Relaxed structures: Pm-3m NdCd(111) on P-31m Ta2N(0001)

1 cell of NdCd(111) on 1 of Ta2N(0001), with [1-10] along [11-20]; the film is strained by −2.4% and −2.4% in the plane and +2.4% along its normal. The learned potential PET-MAD placed the film on the substrate, for up to three pairs of terminations. DFT then relaxed up to 6 Å on each side of the interface, with the rest of the substrate held and the rest of the film rigid, and the same atoms of each slab alone.

The interface (6 Cd, 9 N, 6 Nd and 18 Ta atoms), relaxed in r2SCAN+rVV10:
39
Lattice="5.2791 0 0 -2.6396 4.5719 0 0 0 40.96" pbc="T T F"
N 2.641 1.526 6.554
N 0.004 3.047 6.551
Ta 1.799 0.001 7.5
Ta -0.899 1.562 7.501
Ta 1.743 3.018 7.499
N 0.003 0.003 8.732
Ta 0.882 1.527 9.918
Ta 3.521 3.045 9.914
Ta 0.879 4.571 9.915
N 2.64 1.526 11.155
N 0 3.049 11.155
Ta 1.76 0 12.408
Ta -0.88 1.524 12.408
Ta 1.76 3.048 12.408
N 0 0 13.621
Ta 0.89 1.526 14.822
Ta -1.758 3.048 14.828
Ta 0.888 4.567 14.834
N 2.639 1.524 16.075
N 0.01 3.049 16.071
Ta -0.862 1.513 17.297
Ta 1.773 3.044 17.331
Ta -0.889 4.564 17.311
N 0.002 0.011 18.553
Ta 3.387 0.108 19.655
Ta 0.903 1.624 19.695
Ta -1.74 3.039 19.75
Cd 1.793 3.358 22.049
Nd 1.818 0.32 22.655
Cd -0.803 1.849 23.791
Nd 1.853 3.361 25.19
Cd 1.864 0.313 26.303
Nd -0.77 1.844 27.348
Cd 1.87 3.368 28.478
Nd 1.867 0.316 29.64
Cd -0.776 1.838 30.987
Nd 1.86 3.357 32.045
Cd 1.856 0.306 33.114
Nd -0.784 1.826 34.317

The strained slab of Pm-3m NdCd(111) alone (6 Cd and 6 Nd atoms), relaxed in r2SCAN+rVV10:
12
Lattice="5.2791 0 0 -2.6396 4.5719 0 0 0 25.6" pbc="T T F"
Cd 1.901 3.364 6.751
Nd 1.894 0.319 7.684
Cd -0.749 1.846 8.626
Nd 1.908 3.359 9.904
Cd 1.907 0.311 11.019
Nd -0.735 1.835 12.09
Cd 1.905 3.359 13.219
Nd 1.903 0.307 14.382
Cd -0.741 1.829 15.729
Nd 1.895 3.349 16.787
Cd 1.891 0.298 17.855
Nd -0.749 1.818 19.059

The interface (6 Cd, 9 N, 6 Nd and 18 Ta atoms), relaxed in r2SCAN+rVV10:
39
Lattice="5.2791 0 0 -2.6396 4.5719 0 0 0 40.96" pbc="T T F"
N 2.641 1.526 6.758
N 0.004 3.047 6.755
Ta 1.799 0.001 7.703
Ta -0.899 1.562 7.705
Ta 1.743 3.018 7.703
N 0.003 0.003 8.935
Ta 0.882 1.527 10.122
Ta 3.521 3.045 10.118
Ta 0.879 4.571 10.119
N 2.64 1.526 11.359
N 0 3.049 11.358
Ta 1.76 0 12.612
Ta -0.88 1.524 12.612
Ta 1.76 3.048 12.612
N 0 0 13.825
Ta 3.522 0.003 15.036
Ta 0.885 1.532 15.027
Ta -1.757 3.051 15.035
N 2.641 1.526 16.282
N 0.004 3.048 16.282
Ta 1.752 0.004 17.522
Ta -0.871 1.52 17.521
Ta 1.766 3.052 17.526
N 0.004 0.003 18.742
Ta 0.909 1.627 19.924
Ta -1.687 2.979 19.92
Ta 0.785 4.554 19.911
Nd -0.001 0.011 22.42
Cd 2.632 1.531 22.39
Nd 0 3.042 23.498
Cd 2.635 4.56 25.422
Nd 2.631 1.512 25.924
Cd -0.013 3.038 27.287
Nd 2.626 4.562 28.417
Cd 2.623 1.514 29.721
Nd -0.019 3.034 30.732
Cd 2.618 4.553 32.138
Nd 2.617 1.502 33.15
Cd -0.021 3.026 33.987

The strained slab of Pm-3m NdCd(111) alone (6 Cd and 6 Nd atoms), relaxed in r2SCAN+rVV10:
12
Lattice="5.2791 0 0 -2.6396 4.5719 0 0 0 25.6" pbc="T T F"
Nd 2.603 4.569 6.873
Cd 2.606 1.519 7.898
Nd -0.009 3.028 9.052
Cd 2.647 4.542 10.124
Nd 2.64 1.498 11.341
Cd -0.005 3.024 12.338
Nd 2.635 4.548 13.468
Cd 2.631 1.5 14.772
Nd -0.01 3.02 15.784
Cd 2.627 4.539 17.189
Nd 2.626 1.488 18.201
Cd -0.012 3.012 19.038

The interface (6 Cd, 9 N, 6 Nd and 18 Ta atoms), relaxed in r2SCAN+rVV10:
39
Lattice="5.2791 0 0 -2.6396 4.5719 0 0 0 43.2" pbc="T T F"
N 2.642 1.527 7.439
Ta 1.798 0.024 8.405
Ta 4.363 1.557 8.409
Ta 1.758 3.008 8.401
N 0.003 0.004 9.613
Ta 3.515 0 10.788
Ta 0.887 1.527 10.793
Ta 3.519 3.042 10.786
N 2.642 1.526 12.037
N -0.001 3.049 12.033
Ta 1.76 0 13.284
Ta -0.88 1.524 13.284
Ta 1.76 3.048 13.284
N 0 0 14.497
Ta 3.519 0 15.71
Ta 0.88 1.524 15.71
Ta -1.76 3.048 15.71
N 2.642 1.523 16.956
N 0 3.048 16.967
Ta 1.767 0 18.209
Ta -0.877 1.53 18.21
Ta 1.757 3.046 18.207
N -2.638 4.571 19.374
Ta 0.872 1.543 20.617
Ta -1.729 3.041 20.601
Ta 0.861 4.55 20.603
N -0.001 3.043 21.647
Cd 2.641 1.536 23.053
Nd 0 3.069 23.945
Cd 0.002 0.025 24.857
Nd 2.656 1.547 26.245
Cd 0.012 3.073 27.406
Nd 0.013 0.03 28.396
Cd 2.653 1.554 29.526
Nd 0.011 3.074 30.688
Cd 0.007 0.024 32.035
Nd 2.643 1.544 33.093
Cd 0 3.064 34.162
Nd -0.001 0.012 35.365
